Relaxed crystal structures

Li4MgFeN4 (Pmmn), relaxed in r2SCAN:
{"group": "Pmmn", "origin": 1, "cell": {"a": 6.544, "b": 6.421, "c": 4.818}, "sites": [["Fe", "2a", 0, 0, 0.2141], ["Mg", "2b", 0, 0.5, 0.1833], ["Li", "8g", 0.3045, 0.2531, 0.2605], ["N", "4e", 0, 0.2275, 0.4108], ["N", "4f", 0.224, 0, 0.0215]]}

Li5FeN3 (C2/m), relaxed in r2SCAN:
{"group": "C2/m", "cell": {"a": 5.891, "b": 9.722, "c": 5.926, "beta": 107.74}, "sites": [["Fe", "4i", 0.1293, 0, 0.873], ["N", "4i", 0.2194, 0, 0.2151], ["N", "8j", 0.24, 0.151, 0.7549], ["Li", "8j", 0.115, 0.3266, 0.8753], ["Li", "4i", 0.6098, 0, 0.3729], ["Li", "8j", 0.6306, 0.3325, 0.3837]]}

Li11Fe2N7 (C2), relaxed in r2SCAN:
{"group": "C2", "cell": {"a": 10.307, "b": 4.752, "c": 7.52, "beta": 97.14}, "sites": [["Fe", "4c", 0.0752, 0.25, 0.225], ["N", "2a", 0, 0.0342, 0], ["N", "4c", 0.1443, 0.0213, 0.3978], ["N", "4c", 0.9489, 0.4739, 0.2708], ["N", "4c", 0.2062, 0.4489, 0.1525], ["Li", "4c", 0.0849, 0.7493, 0.2136], ["Li", "4c", 0.8462, 0.2212, 0.0768], ["Li", "4c", 0.867, 0.7202, 0.0709], ["Li", "4c", 0.2996, 0.2505, 0.3605], ["Li", "4c", 0.3182, 0.7561, 0.3861], ["Li", "2b", 0, 0.7493, 0.5]]}

Li11Fe2N7 (P1), relaxed in r2SCAN:
{"group": "P1", "cell": {"a": 5.86, "b": 5.727, "c": 5.712, "alpha": 96.23, "beta": 96.35, "gamma": 96.24}, "sites": [["Fe", "1a", 0.24, 0.24, 0.24], ["Fe", "1a", 0.6907, 0.6856, 0.6799], ["N", "1a", 0.0364, 0.0441, 0.0499], ["N", "1a", 0.5059, 0.2439, 0.1266], ["N", "1a", 0.1646, 0.5273, 0.2592], ["N", "1a", 0.2596, 0.1471, 0.5252], ["N", "1a", 0.4445, 0.7053, 0.8208], ["N", "1a", 0.8322, 0.445, 0.7293], ["N", "1a", 0.7071, 0.8481, 0.445], ["Li", "1a", 0.8565, 0.3565, 0.0746], ["Li", "1a", 0.0085, 0.8558, 0.3357], ["Li", "1a", 0.3183, 0.012, 0.866], ["Li", "1a", 0.6248, 0.2041, 0.4589], ["Li", "1a", 0.5008, 0.5926, 0.1815], ["Li", "1a", 0.1326, 0.4708, 0.585], ["Li", "1a", 0.1083, 0.6761, 0.9587], ["Li", "1a", 0.9446, 0.1098, 0.7062], ["Li", "1a", 0.6826, 0.954, 0.0897], ["Li", "1a", 0.3726, 0.8272, 0.4842], ["Li", "1a", 0.4806, 0.3607, 0.8045]]}

Li10Fe2N7 (P1), relaxed in r2SCAN:
{"group": "P1", "cell": {"a": 5.846, "b": 5.627, "c": 5.723, "alpha": 95.91, "beta": 95.15, "gamma": 96.13}, "sites": [["Fe", "1a", 0.24, 0.24, 0.24], ["Fe", "1a", 0.6914, 0.6847, 0.6883], ["N", "1a", 0.0394, 0.053, 0.0465], ["N", "1a", 0.5132, 0.2429, 0.1497], ["N", "1a", 0.1701, 0.5358, 0.2596], ["N", "1a", 0.2448, 0.1367, 0.5163], ["N", "1a", 0.4495, 0.7247, 0.8204], ["N", "1a", 0.8577, 0.4732, 0.7397], ["N", "1a", 0.7118, 0.8528, 0.4587], ["Li", "1a", 0.8574, 0.3653, 0.0777], ["Li", "1a", 0.0117, 0.8471, 0.3397], ["Li", "1a", 0.3571, 0.0787, 0.8468], ["Li", "1a", 0.6029, 0.2256, 0.4924], ["Li", "1a", 0.4864, 0.5767, 0.1315], ["Li", "1a", 0.1783, 0.4727, 0.6047], ["Li", "1a", 0.1271, 0.7167, 0.9616], ["Li", "1a", 0.9553, 0.1095, 0.7061], ["Li", "1a", 0.6928, 0.9656, 0.111], ["Li", "1a", 0.3772, 0.825, 0.4738]]}

Li4BeFeN4 (I222), relaxed in r2SCAN:
{"group": "I222", "cell": {"a": 4.895, "b": 8.056, "c": 4.642}, "sites": [["Fe", "2a", 0, 0, 0], ["Be", "2c", 0, 0, 0.5], ["Li", "4g", 0, 0.3173, 0], ["Li", "4h", 0, 0.3028, 0.5], ["N", "8k", 0.1821, 0.119, 0.2428]]}
